Relaxed crystal structures

Cd4ZnO5 (R3m), relaxed in HSE06:
{"group": "R3m", "cell": {"a": 3.503, "c": 43.509}, "sites": [["Cd", "3a", 0, 0, 0], ["Cd", "3a", 0, 0, 0.1954], ["Cd", "3a", 0, 0, 0.4024], ["Cd", "3a", 0, 0, 0.5977], ["Zn", "3a", 0, 0, 0.7989], ["O", "3a", 0, 0, 0.0502], ["O", "3a", 0, 0, 0.2456], ["O", "3a", 0, 0, 0.4529], ["O", "3a", 0, 0, 0.6479], ["O", "3a", 0, 0, 0.8436]]}

Cd4ZnO5 (Cmc21), relaxed in HSE06:
{"group": "Cmc2_1", "cell": {"a": 17.903, "b": 6.142, "c": 5.556}, "sites": [["Cd", "8b", 0.0938, 0.1709, 0], ["Cd", "8b", 0.3037, 0.1706, 0.0005], ["Zn", "4a", 0, 0.3404, 0.4985], ["O", "4a", 0, 0.3634, 0.1406], ["O", "8b", 0.0901, 0.1752, 0.6003], ["O", "8b", 0.3011, 0.1739, 0.6017]]}
